Relaxed structures from a DFT study of an adlayer of CN on Al/Ir-terminated IrAl(110)

They can include metastable forms and reference structures, such as a clean host or a free molecule. Learned potentials proposed many of the starting structures, and made any amorphous part.

A slab (Al32C6Ir32N6), relaxed in rev-vdW-DF2 with the first 32 atoms held:
76
Lattice="10.4141 0 0 -3.4714 9.8185 0 0 0 22.5" pbc="T T F"
Ir 0.868 1.227 6
Al 3.471 1.227 6
Ir 6.075 1.227 6
Al 8.678 1.227 6
Al 0 3.682 6
Ir 2.603 3.682 6
Al 5.207 3.682 6
Ir 7.81 3.682 6
Ir -0.868 6.136 6
Al 1.736 6.136 6
Ir 4.339 6.136 6
Al 6.943 6.136 6
Al -1.736 8.591 6
Ir 0.868 8.591 6
Al 3.471 8.591 6
Ir 6.075 8.591 6
Al 0 0 8.126
Ir 2.603 0 8.126
Al 5.207 0 8.126
Ir 7.81 0 8.126
Ir -0.868 2.455 8.126
Al 1.736 2.455 8.126
Ir 4.339 2.455 8.126
Al 6.943 2.455 8.126
Al -1.736 4.909 8.126
Ir 0.868 4.909 8.126
Al 3.471 4.909 8.126
Ir 6.075 4.909 8.126
Ir -2.603 7.364 8.126
Al 0 7.364 8.126
Ir 2.603 7.364 8.126
Al 5.207 7.364 8.126
Ir 0.867 1.23 10.218
Al 3.484 1.218 10.24
Ir 6.075 1.228 10.228
Al 8.681 1.223 10.23
Al 0.005 3.689 10.226
Ir 2.596 3.676 10.212
Al 5.199 3.685 10.247
Ir 7.771 3.697 10.22
Ir -0.871 6.145 10.213
Ir 4.332 6.149 10.232
Al -1.73 8.586 10.246
Ir 0.89 8.572 10.24
Ir 6.077 8.593 10.236
Al 1.722 6.14 10.259
Al 6.924 6.158 10.251
Al 3.473 8.587 10.264
Ir 2.571 0.024 12.214
Ir 9.501 2.513 12.178
Ir 7.723 0.128 12.301
Ir 4.185 2.517 12.299
Ir 0.705 4.964 12.325
Ir 5.932 4.995 12.307
Ir 7.712 7.478 12.334
Al 3.371 4.946 12.388
Al 8.592 4.986 12.354
Ir 2.509 7.446 12.358
Al 6.889 2.467 12.583
Al 0.041 0.061 12.651
Al 1.698 2.411 12.703
Al 1.73 9.804 12.726
Al 0.036 7.38 12.807
Al 5.227 7.417 12.773
C 8.732 0.196 13.989
C 4.535 1.614 14.012
C 1.093 4.052 14.021
C 6.614 4.164 13.955
C 3.462 7.216 14.063
C -1.753 7.396 14.051
N 9.738 0.336 14.62
N 7.087 3.289 14.615
N 4.783 0.656 14.679
N 1.379 3.096 14.678
N -0.778 7.445 14.738
N 4.425 7.171 14.762

A slab (Al32C6Ir32N6), relaxed in rev-vdW-DF2 with the first 32 atoms held:
76
Lattice="10.4141 0 0 -3.4714 9.8185 0 0 0 22.5" pbc="T T F"
Ir 0.868 1.227 6
Al 3.471 1.227 6
Ir 6.075 1.227 6
Al 8.678 1.227 6
Al 0 3.682 6
Ir 2.603 3.682 6
Al 5.207 3.682 6
Ir 7.81 3.682 6
Ir -0.868 6.136 6
Al 1.736 6.136 6
Ir 4.339 6.136 6
Al 6.943 6.136 6
Al -1.736 8.591 6
Ir 0.868 8.591 6
Al 3.471 8.591 6
Ir 6.075 8.591 6
Al 0 0 8.126
Ir 2.603 0 8.126
Al 5.207 0 8.126
Ir 7.81 0 8.126
Ir -0.868 2.455 8.126
Al 1.736 2.455 8.126
Ir 4.339 2.455 8.126
Al 6.943 2.455 8.126
Al -1.736 4.909 8.126
Ir 0.868 4.909 8.126
Al 3.471 4.909 8.126
Ir 6.075 4.909 8.126
Ir -2.603 7.364 8.126
Al 0 7.364 8.126
Ir 2.603 7.364 8.126
Al 5.207 7.364 8.126
Ir 0.827 1.241 10.214
Al 3.465 1.228 10.224
Ir 6.034 1.241 10.214
Al 8.672 1.228 10.224
Ir 2.596 3.692 10.219
Ir 7.803 3.692 10.219
Ir -0.869 6.134 10.243
Ir 4.338 6.134 10.243
Al -1.716 8.588 10.234
Ir 0.892 8.573 10.226
Al 3.491 8.588 10.234
Ir 6.099 8.573 10.226
Al -0.019 3.703 10.257
Al 5.188 3.703 10.257
Al 1.737 6.129 10.265
Al 6.944 6.129 10.265
Ir 2.555 0.065 12.189
Ir 7.763 0.065 12.189
Ir 4.182 2.521 12.31
Ir 9.389 2.521 12.31
Ir 0.754 5.015 12.344
Ir 5.961 5.015 12.344
Ir 2.552 7.483 12.316
Ir 7.759 7.482 12.317
Al 1.645 2.517 12.358
Al 6.852 2.517 12.358
Al 5.189 0.004 12.635
Al 10.396 0.004 12.635
Al 0.064 7.436 12.707
Al 5.271 7.436 12.706
Al -1.72 4.951 12.796
Al 3.487 4.951 12.796
C -0.512 1.64 13.991
C 4.694 1.64 13.992
C -1.671 7.569 14.019
C 3.535 7.568 14.018
C 1.699 4.778 14.053
C 6.905 4.779 14.052
N -0.141 0.715 14.648
N 5.065 0.715 14.648
N -0.677 7.72 14.664
N 4.529 7.72 14.663
N 2.659 4.731 14.757
N 7.866 4.733 14.757

A slab (Al32C6Ir32N6), relaxed in rev-vdW-DF2 with the first 32 atoms held:
76
Lattice="10.4141 0 0 -3.4714 9.8185 0 0 0 22.5" pbc="T T F"
Ir 0.868 1.227 6
Al 3.471 1.227 6
Ir 6.075 1.227 6
Al 8.678 1.227 6
Al 0 3.682 6
Ir 2.603 3.682 6
Al 5.207 3.682 6
Ir 7.81 3.682 6
Ir -0.868 6.136 6
Al 1.736 6.136 6
Ir 4.339 6.136 6
Al 6.943 6.136 6
Al -1.736 8.591 6
Ir 0.868 8.591 6
Al 3.471 8.591 6
Ir 6.075 8.591 6
Al 0 0 8.126
Ir 2.603 0 8.126
Al 5.207 0 8.126
Ir 7.81 0 8.126
Ir -0.868 2.455 8.126
Al 1.736 2.455 8.126
Ir 4.339 2.455 8.126
Al 6.943 2.455 8.126
Al -1.736 4.909 8.126
Ir 0.868 4.909 8.126
Al 3.471 4.909 8.126
Ir 6.075 4.909 8.126
Ir -2.603 7.364 8.126
Al 0 7.364 8.126
Ir 2.603 7.364 8.126
Al 5.207 7.364 8.126
Ir 0.89 1.215 10.239
Al 3.483 1.222 10.239
Ir 6.097 1.209 10.223
Al 8.692 1.229 10.238
Al -0.013 3.681 10.245
Ir 2.563 3.692 10.21
Al 5.204 3.673 10.217
Ir 7.781 3.708 10.232
Ir -0.882 6.134 10.226
Ir 4.336 6.149 10.207
Al 1.725 6.153 10.238
Ir 0.866 8.596 10.222
Ir 6.074 8.596 10.246
Al 6.937 6.152 10.265
Al -1.748 8.594 10.256
Al 3.473 8.584 10.264
Ir 4.28 2.502 12.185
Ir 9.476 2.518 12.213
Ir 2.546 0.102 12.341
Ir 7.739 0.114 12.32
Ir 0.732 4.985 12.303
Al 3.371 4.971 12.346
Ir 5.89 4.961 12.286
Ir 7.668 7.434 12.339
Ir 2.48 7.475 12.325
Al -0.071 7.419 12.399
Al 1.715 2.452 12.642
Al 6.914 2.451 12.625
Al 0.064 0.04 12.703
Al 8.627 4.896 12.69
Al 5.252 0.064 12.775
Al 5.188 7.403 12.764
C 8.74 0.209 14.009
C 6.214 4.006 13.974
C 1.252 4.112 13.988
C -2.199 6.588 14.031
C 3.415 7.217 14.038
C 3.494 0.05 14.063
N 9.739 0.368 14.647
N 6.467 3.03 14.617
N 1.608 3.182 14.648
N 4.474 0.115 14.74
N -1.83 5.687 14.717
N 4.375 7.158 14.742

A slab (Al32C6Ir32N6), relaxed in rev-vdW-DF2 with the first 32 atoms held:
76
Lattice="10.4141 0 0 -3.4714 9.8185 0 0 0 22.5" pbc="T T F"
Ir 0.868 1.227 6
Al 3.471 1.227 6
Ir 6.075 1.227 6
Al 8.678 1.227 6
Al 0 3.682 6
Ir 2.603 3.682 6
Al 5.207 3.682 6
Ir 7.81 3.682 6
Ir -0.868 6.136 6
Al 1.736 6.136 6
Ir 4.339 6.136 6
Al 6.943 6.136 6
Al -1.736 8.591 6
Ir 0.868 8.591 6
Al 3.471 8.591 6
Ir 6.075 8.591 6
Al 0 0 8.126
Ir 2.603 0 8.126
Al 5.207 0 8.126
Ir 7.81 0 8.126
Ir -0.868 2.455 8.126
Al 1.736 2.455 8.126
Ir 4.339 2.455 8.126
Al 6.943 2.455 8.126
Al -1.736 4.909 8.126
Ir 0.868 4.909 8.126
Al 3.471 4.909 8.126
Ir 6.075 4.909 8.126
Ir -2.603 7.364 8.126
Al 0 7.364 8.126
Ir 2.603 7.364 8.126
Al 5.207 7.364 8.126
Al 3.455 1.231 10.219
Ir 6.08 1.23 10.195
Al 8.679 1.232 10.225
Al -0.012 3.704 10.242
Al 5.199 3.681 10.235
Ir 7.797 3.687 10.2
Ir -0.876 6.134 10.211
Ir 4.331 6.143 10.246
Al 6.931 6.131 10.243
Ir 0.868 8.597 10.204
Ir 0.861 1.239 10.268
Ir 2.557 3.716 10.265
Al 1.719 6.167 10.279
Al -1.717 8.567 10.251
Al 3.479 8.59 10.259
Ir 6.098 8.576 10.253
Ir 7.735 0.114 12.237
Ir 4.288 2.454 12.184
Ir 9.359 2.52 12.284
Ir 5.946 4.935 12.316
Ir 0.728 5.072 12.344
Ir -0.768 9.771 12.296
Al 8.607 4.937 12.395
Ir 7.769 7.381 12.352
Ir 2.511 7.511 12.351
Al -3.418 9.731 12.44
Al 5.204 0.065 12.471
Al 1.576 2.606 12.53
Al 3.474 4.968 12.587
Al 6.836 2.437 12.752
Al 5.292 7.369 12.754
Al 0.076 7.465 13.059
C 9.43 1.323 13.806
C 2.203 0.947 13.892
C 1.785 4.795 13.976
C 3.531 7.42 14.023
C 6.289 4.08 14.058
C -1.822 7.244 14.128
N 9.464 0.195 14.251
N 1.805 1.897 14.498
N 2.801 4.701 14.594
N 6.529 3.135 14.745
N 4.519 7.4 14.691
N -0.901 7.275 14.886

A slab (Al32C7Ir32N7), relaxed in rev-vdW-DF2 with the first 32 atoms held:
78
Lattice="10.4141 0 0 -3.4714 9.8185 0 0 0 22.5" pbc="T T F"
Ir 0.868 1.227 6
Al 3.471 1.227 6
Ir 6.075 1.227 6
Al 8.678 1.227 6
Al 0 3.682 6
Ir 2.603 3.682 6
Al 5.207 3.682 6
Ir 7.81 3.682 6
Ir -0.868 6.136 6
Al 1.736 6.136 6
Ir 4.339 6.136 6
Al 6.943 6.136 6
Al -1.736 8.591 6
Ir 0.868 8.591 6
Al 3.471 8.591 6
Ir 6.075 8.591 6
Al 0 0 8.126
Ir 2.603 0 8.126
Al 5.207 0 8.126
Ir 7.81 0 8.126
Ir -0.868 2.455 8.126
Al 1.736 2.455 8.126
Ir 4.339 2.455 8.126
Al 6.943 2.455 8.126
Al -1.736 4.909 8.126
Ir 0.868 4.909 8.126
Al 3.471 4.909 8.126
Ir 6.075 4.909 8.126
Ir -2.603 7.364 8.126
Al 0 7.364 8.126
Ir 2.603 7.364 8.126
Al 5.207 7.364 8.126
Al 3.471 1.226 10.239
Ir 6.051 1.23 10.199
Al 8.683 1.224 10.199
Al 0.005 3.702 10.243
Ir 2.592 3.685 10.25
Al 5.195 3.705 10.221
Ir 7.81 3.703 10.2
Ir -0.868 6.122 10.234
Al 6.944 6.123 10.245
Al -1.711 8.559 10.237
Ir 0.867 8.592 10.213
Ir 6.103 8.568 10.243
Ir 0.866 1.233 10.26
Ir 4.328 6.146 10.25
Al 1.729 6.153 10.28
Al 3.471 8.595 10.258
Ir 7.709 0.139 12.206
Al 6.825 2.541 12.325
Ir 9.369 2.513 12.261
Ir 4.223 2.554 12.274
Ir 5.943 5.008 12.309
Ir 7.763 7.39 12.327
Ir -0.773 9.776 12.272
Ir 0.727 5.048 12.357
Ir 2.511 7.516 12.356
Al -3.425 9.748 12.418
Al 1.601 2.609 12.596
Al 5.269 7.437 12.741
Al 5.212 0.038 12.84
Al 8.668 4.915 12.786
Al 3.474 4.967 12.764
Al 0.068 7.463 12.981
C 9.338 1.292 13.764
C 2.068 0.85 13.9
C 4.854 1.857 14.011
C 6.856 4.679 14.021
C 3.527 7.412 14.035
C 1.7 4.813 14.051
C -1.801 7.312 14.1
N 9.331 0.148 14.181
N 1.649 1.768 14.534
N 5.269 1.014 14.745
N 2.673 4.753 14.736
N 4.513 7.391 14.704
N 7.789 4.561 14.752
N -0.868 7.375 14.841

A slab (Al32C7Ir32N7), relaxed in rev-vdW-DF2 with the first 32 atoms held:
78
Lattice="10.4141 0 0 -3.4714 9.8185 0 0 0 22.5" pbc="T T F"
Ir 0.868 1.227 6
Al 3.471 1.227 6
Ir 6.075 1.227 6
Al 8.678 1.227 6
Al 0 3.682 6
Ir 2.603 3.682 6
Al 5.207 3.682 6
Ir 7.81 3.682 6
Ir -0.868 6.136 6
Al 1.736 6.136 6
Ir 4.339 6.136 6
Al 6.943 6.136 6
Al -1.736 8.591 6
Ir 0.868 8.591 6
Al 3.471 8.591 6
Ir 6.075 8.591 6
Al 0 0 8.126
Ir 2.603 0 8.126
Al 5.207 0 8.126
Ir 7.81 0 8.126
Ir -0.868 2.455 8.126
Al 1.736 2.455 8.126
Ir 4.339 2.455 8.126
Al 6.943 2.455 8.126
Al -1.736 4.909 8.126
Ir 0.868 4.909 8.126
Al 3.471 4.909 8.126
Ir 6.075 4.909 8.126
Ir -2.603 7.364 8.126
Al 0 7.364 8.126
Ir 2.603 7.364 8.126
Al 5.207 7.364 8.126
Al 3.471 1.226 10.239
Ir 6.051 1.23 10.199
Al 8.682 1.223 10.199
Al 0.005 3.702 10.243
Ir 2.592 3.685 10.249
Al 5.195 3.706 10.222
Ir 7.81 3.703 10.2
Ir -0.868 6.122 10.233
Ir 4.328 6.147 10.25
Al 6.944 6.122 10.245
Al -1.711 8.559 10.238
Ir 0.868 8.593 10.213
Ir 6.104 8.568 10.244
Ir 0.866 1.232 10.26
Al 1.729 6.154 10.28
Al 3.471 8.595 10.258
Ir 7.708 0.139 12.207
Al 6.825 2.542 12.327
Ir 9.37 2.511 12.261
Ir 4.222 2.554 12.275
Ir 5.943 5.01 12.309
Ir 7.766 7.388 12.327
Ir -0.771 9.776 12.272
Ir 0.728 5.048 12.357
Ir 2.512 7.516 12.356
Al -3.422 9.747 12.418
Al 1.601 2.61 12.596
Al 5.271 7.437 12.742
Al 5.213 0.039 12.845
Al 8.669 4.912 12.789
Al 3.473 4.967 12.761
Al 0.069 7.463 12.98
C 9.335 1.288 13.762
C 2.067 0.849 13.899
C 4.855 1.86 14.012
C 6.855 4.683 14.023
C 3.527 7.411 14.035
C 1.7 4.813 14.051
C -1.798 7.312 14.1
N 9.33 0.145 14.178
N 1.648 1.767 14.534
N 5.27 1.018 14.748
N 2.672 4.752 14.738
N 4.512 7.388 14.705
N 7.787 4.566 14.755
N -0.865 7.376 14.841

A slab (Al32C8Ir32N8), relaxed in rev-vdW-DF2 with the first 32 atoms held:
80
Lattice="10.4141 0 0 -3.4714 9.8185 0 0 0 22.5" pbc="T T F"
Ir 0.868 1.227 6
Al 3.471 1.227 6
Ir 6.075 1.227 6
Al 8.678 1.227 6
Al 0 3.682 6
Ir 2.603 3.682 6
Al 5.207 3.682 6
Ir 7.81 3.682 6
Ir -0.868 6.136 6
Al 1.736 6.136 6
Ir 4.339 6.136 6
Al 6.943 6.136 6
Al -1.736 8.591 6
Ir 0.868 8.591 6
Al 3.471 8.591 6
Ir 6.075 8.591 6
Al 0 0 8.126
Ir 2.603 0 8.126
Al 5.207 0 8.126
Ir 7.81 0 8.126
Ir -0.868 2.455 8.126
Al 1.736 2.455 8.126
Ir 4.339 2.455 8.126
Al 6.943 2.455 8.126
Al -1.736 4.909 8.126
Ir 0.868 4.909 8.126
Al 3.471 4.909 8.126
Ir 6.075 4.909 8.126
Ir -2.603 7.364 8.126
Al 0 7.364 8.126
Ir 2.603 7.364 8.126
Al 5.207 7.364 8.126
Ir 6.064 1.214 10.222
Ir 7.811 3.684 10.196
Al 1.73 6.128 10.227
Ir 4.353 6.115 10.232
Ir -0.88 6.157 10.21
Al 6.945 6.169 10.211
Al -1.732 8.609 10.232
Ir 0.876 8.569 10.231
Al 3.469 8.577 10.226
Ir 6.058 8.609 10.226
Ir 0.871 1.225 10.264
Al 3.503 1.243 10.26
Al 8.66 1.248 10.256
Al -0.012 3.654 10.252
Ir 2.601 3.675 10.252
Al 5.226 3.671 10.254
Ir 2.581 0.101 12.285
Ir 4.588 2.445 12.349
Ir 0.951 4.86 12.265
Ir 6.068 5.027 12.281
Ir -2.487 7.375 12.289
Ir 2.529 7.43 12.277
Ir 4.431 9.752 12.289
Ir 9.346 2.552 12.355
Al -1.727 4.957 12.356
Al 3.475 5.001 12.632
Al 5.327 0.043 12.701
Al 0.01 0.118 12.668
Al 1.895 2.501 12.736
Al 5.304 7.396 12.719
Al 0.008 7.45 12.764
Al 7.014 2.691 13.547
C -0.002 2.376 13.98
C 3.974 3.311 13.999
C 0.434 5.657 13.993
C 3.478 7.256 13.995
C 7.455 8.221 14.005
C 0.047 9.743 14.015
C 7.533 0.563 14.088
C 6.605 4.742 14.145
N 1.012 2.352 14.609
N 3.539 4.208 14.651
N 0.073 6.55 14.694
N 4.459 7.25 14.672
N 7.112 9.133 14.689
N 1.004 9.713 14.721
N 7.26 1.313 14.974
N 7.035 4.213 15.118

A slab (Al32C8Ir32N8), relaxed in rev-vdW-DF2 with the first 32 atoms held:
80
Lattice="10.4141 0 0 -3.4714 9.8185 0 0 0 22.5" pbc="T T F"
Ir 0.868 1.227 6
Al 3.471 1.227 6
Ir 6.075 1.227 6
Al 8.678 1.227 6
Al 0 3.682 6
Ir 2.603 3.682 6
Al 5.207 3.682 6
Ir 7.81 3.682 6
Ir -0.868 6.136 6
Al 1.736 6.136 6
Ir 4.339 6.136 6
Al 6.943 6.136 6
Al -1.736 8.591 6
Ir 0.868 8.591 6
Al 3.471 8.591 6
Ir 6.075 8.591 6
Al 0 0 8.126
Ir 2.603 0 8.126
Al 5.207 0 8.126
Ir 7.81 0 8.126
Ir -0.868 2.455 8.126
Al 1.736 2.455 8.126
Ir 4.339 2.455 8.126
Al 6.943 2.455 8.126
Al -1.736 4.909 8.126
Ir 0.868 4.909 8.126
Al 3.471 4.909 8.126
Ir 6.075 4.909 8.126
Ir -2.603 7.364 8.126
Al 0 7.364 8.126
Ir 2.603 7.364 8.126
Al 5.207 7.364 8.126
Ir 0.855 1.237 10.229
Al 3.458 1.247 10.237
Ir 6.061 1.236 10.229
Al 8.657 1.232 10.236
Al -0.022 3.688 10.237
Ir 2.591 3.692 10.229
Al 5.195 3.701 10.237
Ir 7.796 3.69 10.229
Ir -0.881 6.145 10.229
Al 1.714 6.143 10.237
Ir 4.327 6.146 10.229
Al 6.93 6.154 10.237
Al -1.748 8.61 10.236
Ir 0.854 8.6 10.23
Al 3.45 8.597 10.237
Ir 6.062 8.601 10.229
Ir -0.774 2.324 12.277
Ir 4.495 2.41 12.278
Ir 0.963 4.778 12.278
Ir 6.231 4.864 12.278
Ir 2.699 7.232 12.277
Ir -2.448 7.319 12.277
Ir 4.434 9.687 12.277
Ir -0.712 9.774 12.278
Al 1.766 2.447 12.696
Al 6.962 2.428 12.692
Al -1.718 4.884 12.697
Al 3.503 4.899 12.692
Al 0.018 7.339 12.694
Al 5.238 7.356 12.695
Al -3.44 9.811 12.692
Al 1.754 9.792 12.69
C 6.955 0.083 13.989
C 2.241 0.779 13.99
C 8.691 2.538 13.989
C 3.977 3.234 13.99
C 0.014 4.992 13.99
C 5.712 5.688 13.99
C 1.748 7.447 13.988
C 7.448 8.144 13.988
N 6.003 0.188 14.696
N 1.824 1.644 14.694
N 7.739 2.643 14.696
N 3.56 4.097 14.696
N -0.941 5.097 14.693
N 5.296 6.552 14.695
N 0.793 7.553 14.691
N 7.03 9.008 14.693

A slab (Al32C8Ir32N8), relaxed in rev-vdW-DF2 with the first 32 atoms held:
80
Lattice="10.4141 0 0 -3.4714 9.8185 0 0 0 22.5" pbc="T T F"
Ir 0.868 1.227 6
Al 3.471 1.227 6
Ir 6.075 1.227 6
Al 8.678 1.227 6
Al 0 3.682 6
Ir 2.603 3.682 6
Al 5.207 3.682 6
Ir 7.81 3.682 6
Ir -0.868 6.136 6
Al 1.736 6.136 6
Ir 4.339 6.136 6
Al 6.943 6.136 6
Al -1.736 8.591 6
Ir 0.868 8.591 6
Al 3.471 8.591 6
Ir 6.075 8.591 6
Al 0 0 8.126
Ir 2.603 0 8.126
Al 5.207 0 8.126
Ir 7.81 0 8.126
Ir -0.868 2.455 8.126
Al 1.736 2.455 8.126
Ir 4.339 2.455 8.126
Al 6.943 2.455 8.126
Al -1.736 4.909 8.126
Ir 0.868 4.909 8.126
Al 3.471 4.909 8.126
Ir 6.075 4.909 8.126
Ir -2.603 7.364 8.126
Al 0 7.364 8.126
Ir 2.603 7.364 8.126
Al 5.207 7.364 8.126
Ir 0.879 1.212 10.234
Al 3.479 1.231 10.228
Ir 6.058 1.232 10.234
Al 8.68 1.235 10.228
Al 0.007 3.685 10.228
Ir 2.587 3.687 10.234
Al 5.209 3.689 10.228
Ir 7.822 3.667 10.234
Ir -0.885 6.142 10.234
Al 1.737 6.144 10.228
Ir 4.351 6.122 10.234
Al 6.95 6.14 10.229
Al -1.734 8.598 10.228
Ir 0.879 8.576 10.234
Al 3.479 8.595 10.228
Ir 6.058 8.596 10.234
Ir 2.561 0.106 12.277
Ir 4.455 2.45 12.277
Ir 9.504 2.561 12.277
Ir 0.983 4.905 12.277
Ir 6.033 5.015 12.277
Ir -2.488 7.359 12.278
Ir 2.561 7.47 12.277
Ir 4.454 9.814 12.277
Al 0.018 0.118 12.71
Al 5.313 0.056 12.711
Al 1.842 2.51 12.709
Al 6.961 2.573 12.712
Al -1.63 4.965 12.711
Al 3.489 5.027 12.71
Al 5.313 7.42 12.709
Al 0.018 7.482 12.711
C 7.478 0.841 14.002
C 0.038 2.42 14.001
C 4.006 3.297 14.002
C 6.979 4.876 14.001
C 0.535 5.75 14.002
C 3.51 7.328 14.001
C 7.477 8.206 14.002
C 0.037 9.784 14.001
N 7.152 1.76 14.685
N 1.014 2.42 14.684
N 3.678 4.216 14.684
N 7.954 4.876 14.685
N 0.209 6.67 14.685
N 4.486 7.327 14.683
N 7.15 9.126 14.685
N 1.012 9.784 14.685

A slab (Al32C8Ir32N8), relaxed in rev-vdW-DF2 with the first 32 atoms held:
80
Lattice="10.4141 0 0 -3.4714 9.8185 0 0 0 22.5" pbc="T T F"
Ir 0.868 1.227 6
Al 3.471 1.227 6
Ir 6.075 1.227 6
Al 8.678 1.227 6
Al 0 3.682 6
Ir 2.603 3.682 6
Al 5.207 3.682 6
Ir 7.81 3.682 6
Ir -0.868 6.136 6
Al 1.736 6.136 6
Ir 4.339 6.136 6
Al 6.943 6.136 6
Al -1.736 8.591 6
Ir 0.868 8.591 6
Al 3.471 8.591 6
Ir 6.075 8.591 6
Al 0 0 8.126
Ir 2.603 0 8.126
Al 5.207 0 8.126
Ir 7.81 0 8.126
Ir -0.868 2.455 8.126
Al 1.736 2.455 8.126
Ir 4.339 2.455 8.126
Al 6.943 2.455 8.126
Al -1.736 4.909 8.126
Ir 0.868 4.909 8.126
Al 3.471 4.909 8.126
Ir 6.075 4.909 8.126
Ir -2.603 7.364 8.126
Al 0 7.364 8.126
Ir 2.603 7.364 8.126
Al 5.207 7.364 8.126
Ir 0.884 1.221 10.229
Al 3.487 1.21 10.236
Ir 6.091 1.221 10.229
Al 8.694 1.21 10.235
Al 0.016 3.664 10.235
Ir 2.62 3.675 10.228
Al 5.223 3.664 10.236
Ir 7.827 3.675 10.229
Ir -0.851 6.129 10.229
Al 1.751 6.119 10.235
Ir 4.356 6.129 10.228
Al 6.958 6.119 10.236
Al -1.72 8.574 10.235
Ir 0.884 8.585 10.228
Al 3.487 8.574 10.235
Ir 6.091 8.584 10.228
Ir 2.453 0.055 12.277
Ir 7.66 0.055 12.276
Ir 4.189 2.509 12.277
Ir 9.396 2.509 12.276
Ir 0.717 4.964 12.276
Ir 5.925 4.964 12.276
Ir 2.453 7.419 12.276
Ir 7.66 7.419 12.276
Al 1.669 2.414 12.714
Al 6.877 2.414 12.713
Al 3.405 4.869 12.712
Al 8.612 4.869 12.711
Al -0.067 7.323 12.715
Al 5.14 7.322 12.713
Al 1.668 9.778 12.713
Al 6.874 9.778 12.71
C -0.506 1.675 13.983
C 4.701 1.675 13.983
C 1.229 4.13 13.983
C 6.436 4.13 13.983
C -2.242 6.584 13.983
C 2.965 6.584 13.982
C -0.507 9.039 13.983
C 4.7 9.039 13.982
N -0.107 0.807 14.693
N 5.101 0.806 14.692
N 1.628 3.26 14.692
N 6.836 3.26 14.693
N -1.842 5.715 14.693
N 3.366 5.714 14.69
N -0.107 8.17 14.693
N 5.099 8.17 14.692

A slab (Al32C10Ir32N10), relaxed in rev-vdW-DF2 with the first 32 atoms held:
84
Lattice="10.4141 0 0 -3.4714 9.8185 0 0 0 22.5" pbc="T T F"
Ir 0.868 1.227 6
Al 3.471 1.227 6
Ir 6.075 1.227 6
Al 8.678 1.227 6
Al 0 3.682 6
Ir 2.603 3.682 6
Al 5.207 3.682 6
Ir 7.81 3.682 6
Ir -0.868 6.136 6
Al 1.736 6.136 6
Ir 4.339 6.136 6
Al 6.943 6.136 6
Al -1.736 8.591 6
Ir 0.868 8.591 6
Al 3.471 8.591 6
Ir 6.075 8.591 6
Al 0 0 8.126
Ir 2.603 0 8.126
Al 5.207 0 8.126
Ir 7.81 0 8.126
Ir -0.868 2.455 8.126
Al 1.736 2.455 8.126
Ir 4.339 2.455 8.126
Al 6.943 2.455 8.126
Al -1.736 4.909 8.126
Ir 0.868 4.909 8.126
Al 3.471 4.909 8.126
Ir 6.075 4.909 8.126
Ir -2.603 7.364 8.126
Al 0 7.364 8.126
Ir 2.603 7.364 8.126
Al 5.207 7.364 8.126
Al 8.679 1.228 10.226
Al 5.197 3.668 10.224
Ir 7.781 3.696 10.195
Al 1.735 6.136 10.226
Ir 4.362 6.113 10.195
Ir -0.891 6.16 10.195
Al -1.726 8.605 10.224
Ir 6.105 8.577 10.195
Ir 0.885 1.23 10.265
Al 3.472 1.227 10.258
Ir 6.059 1.225 10.265
Al -0.054 3.72 10.29
Ir 2.607 3.665 10.264
Al 6.942 6.137 10.332
Ir 0.865 8.608 10.264
Al 3.525 8.553 10.29
Ir 7.758 0.063 12.333
Ir -0.814 2.391 12.332
Ir 0.946 4.88 12.332
Ir 2.526 7.391 12.332
Ir 2.609 0.006 12.434
Ir 4.335 2.448 12.434
Al 7.044 2.534 12.372
Ir 6.038 4.856 12.367
Al 3.514 5.031 12.371
Al -0.041 7.242 12.371
Ir -2.565 7.416 12.367
Al 6.842 9.737 12.372
Al 1.695 2.483 12.472
Al 1.779 9.788 12.474
C 1.524 0.649 14.012
C 5.418 1.805 14.014
C 3.363 3.251 14.013
C 0.109 9.024 14.014
C 8.946 2.947 14.052
C 0.204 5.314 14.051
C 3.258 6.964 14.058
C 4.932 9.333 14.059
C 6.085 4.943 14.202
C 7.783 7.342 14.202
N 1.024 0.885 15.052
N 5.915 1.567 15.055
N 8.505 3.406 15.062
N 2.971 3.638 15.053
N -0.376 5.577 15.061
N 3.83 6.708 15.075
N 0.503 8.64 15.055
N 5.363 8.88 15.076
Al 8.218 5.235 15.319
Al 5.646 7.053 15.348
N 6.218 5.137 15.426
N 7.643 7.154 15.426
